Relaxed point defects in Ba11Te5Bi4 (Cc)

Each is one defect in a periodic cell, named by the atoms that it adds and removes. Nearby atoms may have rearranged, and its site needn't be the most stable one. Unless it was free, the lattice is the bulk crystal's, which may come from another functional.

One Te vacancy (Ba44Bi16Te19), relaxed in r2SCAN+rVV10:
79
Lattice="0 -14.6952 0 -14.8753 0 -0.0863 7.3438 0 -15.6767" pbc="T T T"
Te 6.263 -11.895 -15.679
Te -1.203 -4.527 -15.706
Ba -4.991 -11.684 -15.082
Ba 2.339 -4.09 -14.957
Te -2.078 -9.392 -14.467
Te 5.379 -1.996 -14.388
Ba 3.659 -13.725 -13.889
Ba -3.777 -6.386 -13.928
Ba -7.483 -4.81 -13.875
Ba -0.029 -12.152 -13.814
Bi -6.562 -8.304 -13.132
Bi 0.869 -0.948 -13.085
Te 2.829 -10.263 -13.001
Te -4.627 -2.936 -13.015
Ba -8.487 -11.071 -12.377
Ba 4.703 -7.369 -12.311
Ba -1.077 -3.719 -12.307
Ba -2.709 -0.05 -12.261
Bi -5.61 -12.902 -11.694
Ba -0.01 -8.396 -11.606
Bi 1.815 -5.526 -11.616
Ba -7.444 -1.063 -11.628
Ba -3.81 -10.013 -11.28
Ba 3.638 -2.649 -11.186
Te -2.832 -6.531 -10.571
Te 4.602 -13.864 -10.532
Bi -8.377 -4.523 -10.484
Bi -0.937 -11.864 -10.447
Ba -6.44 -7.387 -9.777
Ba 2.599 -11.068 -9.667
Ba -4.843 -3.743 -9.677
Ba 1.005 -0.03 -9.72
Bi -9.335 -9.273 -9.221
Bi -1.897 -1.934 -9.15
Ba -3.673 -13.592 -8.624
Ba -7.678 -12.33 -8.591
Ba 3.771 -6.243 -8.593
Ba -0.245 -4.989 -8.515
Te -4.87 -10.169 -7.891
Te 1.062 -8.275 -7.909
Te -6.382 -0.934 -7.939
Te 2.573 -2.809 -7.812
Ba -1.346 -10.562 -7.13
Ba -8.766 -3.244 -7.143
Te 1.661 -12.681 -6.605
Te -5.732 -5.349 -6.588
Ba -11.168 -9.873 -6.063
Ba -7.455 -8.31 -6.1
Ba -3.736 -2.541 -5.984
Ba -0.038 -0.975 -6.047
Bi -10.245 -6.391 -5.293
Bi -2.817 -13.736 -5.248
Te -8.292 -11.762 -5.233
Te -0.865 -4.418 -5.137
Ba -6.421 -14.661 -4.489
Ba -4.751 -10.964 -4.475
Ba 1.021 -7.313 -4.467
Ba -12.193 -3.627 -4.494
Ba -11.13 -13.652 -3.99
Bi -1.855 -9.162 -3.781
Bi -9.311 -1.81 -3.784
Ba -3.677 -6.291 -3.732
Ba -0.042 -12.045 -3.372
Ba -7.48 -4.69 -3.381
Bi -12.034 -10.211 -2.672
Te -6.509 -8.166 -2.739
Te 0.939 -0.806 -2.687
Bi -4.639 -2.798 -2.595
Ba -2.694 -14.649 -1.89
Ba -8.522 -10.947 -1.898
Ba -10.124 -7.323 -1.933
Ba -1.082 -3.602 -1.796
Bi -13.007 -5.412 -1.367
Bi -5.601 -12.759 -1.32
Ba -7.44 -1.044 -0.759
Ba -3.908 -9.709 -0.691
Ba 0.13 -8.481 -0.733
Ba -11.364 -2.352 -0.709
Te -2.601 -6.413 -0.075
